Relaxed point defects in BaLiP (P63/mmc)

Each is one defect in a periodic cell, named by the atoms that it adds and removes. Nearby atoms may have rearranged, and its site needn't be the most stable one. Unless it was free, the lattice is the bulk crystal's, which may come from another functional.

Ba in place of one P atom (Ba17Li16P15, charge +4, atomic moments summing to 0.3 μB), loosely relaxed in r2SCAN+rVV10:
48
Lattice="-6.7531 -3.8989 -8.671 -6.7531 -3.8989 8.671 -11.2552 3.8989 0" pbc="T T T"
Li -9.199 -2.713 -6.451
Li -13.568 -2.606 -6.536
P -11.328 -1.321 -6.502
P -15.845 -1.392 -6.44
Li -15.279 0.813 -5.618
Ba -11.332 -3.975 -4.384
Ba -15.749 -3.94 -4.278
Ba -18.115 -0.259 -4.312
Ba -13.259 -0.249 -4.136
P -8.925 -2.536 -2.46
P -15.755 1.297 -2.529
Li -20.248 -1.487 -2.367
Li -6.727 -1.297 -2.372
Li -13.444 2.605 -2.297
P -18.042 -2.618 -2.166
Li -15.767 -1.311 -2.178
P -11.235 1.311 -2.173
P -11.295 -6.478 -2.109
Li -11.17 -1.223 -2.104
Li -13.496 -5.181 -1.974
P -13.489 -2.617 -1.833
Ba -10.782 -3.711 -0.491
Ba -13.59 0.282 -0.194
Ba -6.777 -3.868 -0.07
Ba -16.031 -3.863 -0.031
Ba -8.958 -0.002 -0.009
Ba -4.578 -0.019 0.039
Ba -11.248 3.708 -0.031
Ba -20.452 -3.856 0.085
Li -13.688 -1.965 1.443
Ba -12.485 -4.731 2.036
P -11.39 -1.537 2.087
P -15.898 -1.307 2.096
Li -9.115 -2.67 2.181
Li -18.186 -2.583 2.175
P -6.845 -1.351 2.157
Li -11.335 1.131 2.171
Li -15.803 1.252 2.175
P -13.569 2.529 2.173
P -9.26 -5.211 2.26
Ba -6.747 -3.855 4.345
Ba -15.852 -3.767 4.337
Ba -13.58 -0.171 4.283
Ba -10.963 -3.585 4.78
P -13.524 -2.613 6.51
Li -15.745 -1.283 6.523
P -8.941 -2.567 6.723
Li -11.414 -1.194 6.706

Ba in place of one P atom (Ba17Li16P15, charge -2, atomic moments summing to 0.3 μB), loosely relaxed in r2SCAN+rVV10:
48
Lattice="-6.7531 -3.8989 -8.671 -6.7531 -3.8989 8.671 -11.2552 3.8989 0" pbc="T T T"
Li -9.775 -3.007 -6.498
Li -13.436 -2.608 -6.516
P -15.7 -1.357 -6.542
P -11.285 -1.229 -6.507
Ba -15.698 -3.876 -4.336
Ba -18.01 -0.097 -4.251
Ba -13.491 0.023 -4.321
Ba -9.057 0.01 -4.275
Ba -11.281 -3.901 -4.16
Li -6.746 -1.323 -2.396
P -22.455 -2.59 -2.218
P -17.954 -2.578 -2.165
P -13.484 -2.553 -2.189
P -11.25 1.29 -2.183
Li -13.469 2.6 -2.202
Li -8.974 -5.166 -2.108
Li -15.725 -1.289 -2.15
Li -11.237 -1.285 -2.106
P -15.706 1.29 -2.1
P -9.004 -2.59 -2.046
Li -13.516 -5.193 -1.942
Ba -4.527 -0.017 -0.178
Ba -15.863 -3.877 -0.093
Ba -20.243 -3.877 -0.023
Ba -6.713 -3.864 0.004
Ba -13.471 0.023 -0.014
Ba -8.942 0.004 -0.015
Ba -11.25 -3.885 0.064
P -13.441 2.595 2.146
Ba -14.196 -5.638 2.161
Li -22.23 -2.752 2.177
Li -17.955 -2.555 2.177
Li -8.948 -2.566 2.161
Li -4.467 -2.515 2.169
Li -13.497 -2.302 2.171
P -20.147 -1.286 2.161
P -6.691 -1.264 2.167
P -15.738 -1.236 2.212
P -11.204 -1.229 2.183
Li -11.191 1.323 2.154
Ba -11.231 -3.919 4.275
Ba -6.725 -3.841 4.336
Ba -13.474 0.038 4.349
P -8.994 -2.611 6.394
Li -11.219 -1.298 6.419
P -13.477 -2.557 6.507
Li -15.723 -1.289 6.466
Ba -17.971 -0.058 8.595

Ba in place of one Li atom (Ba17Li15P16, charge +1), loosely relaxed in r2SCAN+rVV10:
48
Lattice="-6.7531 -3.8989 -8.671 -6.7531 -3.8989 8.671 -11.2552 3.8989 0" pbc="T T T"
Li -13.503 -2.622 -6.678
P -15.776 -1.29 -6.508
P -11.226 -1.305 -6.501
Li -8.953 -2.564 -6.338
Ba -11.364 -3.963 -4.394
Ba -13.498 -0.066 -4.378
Ba -17.976 0.008 -4.33
P -9.223 -2.745 -2.314
Li -20.313 -1.342 -2.257
Li -11.3 -1.331 -2.25
P -11.227 1.305 -2.259
Li -13.434 2.576 -2.253
P -11.296 -6.495 -2.175
P -17.99 -2.6 -2.244
P -13.524 -2.632 -2.172
Li -15.725 -1.337 -2.202
P -15.529 1.191 -2.229
Li -13.515 -5.197 -2.142
Ba -6.763 -1.295 -1.406
Ba -13.488 -7.768 0.002
Ba -20.267 -3.881 -0.024
Ba -15.737 -3.9 0.002
Ba -11.26 -3.916 -0.028
Ba -13.502 -0.017 -0.028
Ba -18.037 -0.367 0.105
Ba -9.326 0.178 0.119
Ba -4.195 0.151 0.069
P -6.768 -1.318 1.88
Li -4.526 -2.602 2.003
Li -9 -2.592 2.06
Li -11.244 -6.488 2.178
P -13.494 -5.193 2.185
Li -13.495 -2.598 2.174
P -20.266 -1.314 2.195
P -15.754 -1.324 2.157
P -11.276 -1.284 2.189
P -2.241 -1.28 2.182
Li -18.008 -2.672 2.314
Li -11.324 1.343 2.309
Ba -15.737 -3.87 4.347
Ba -11.22 -3.876 4.308
Ba -6.757 -3.864 4.313
Ba -13.553 0.049 4.301
Ba -8.981 0.006 4.313
P -8.973 -2.582 6.441
P -13.496 -2.343 6.449
Li -11.236 -1.239 6.436
Li -15.776 -1.248 6.471
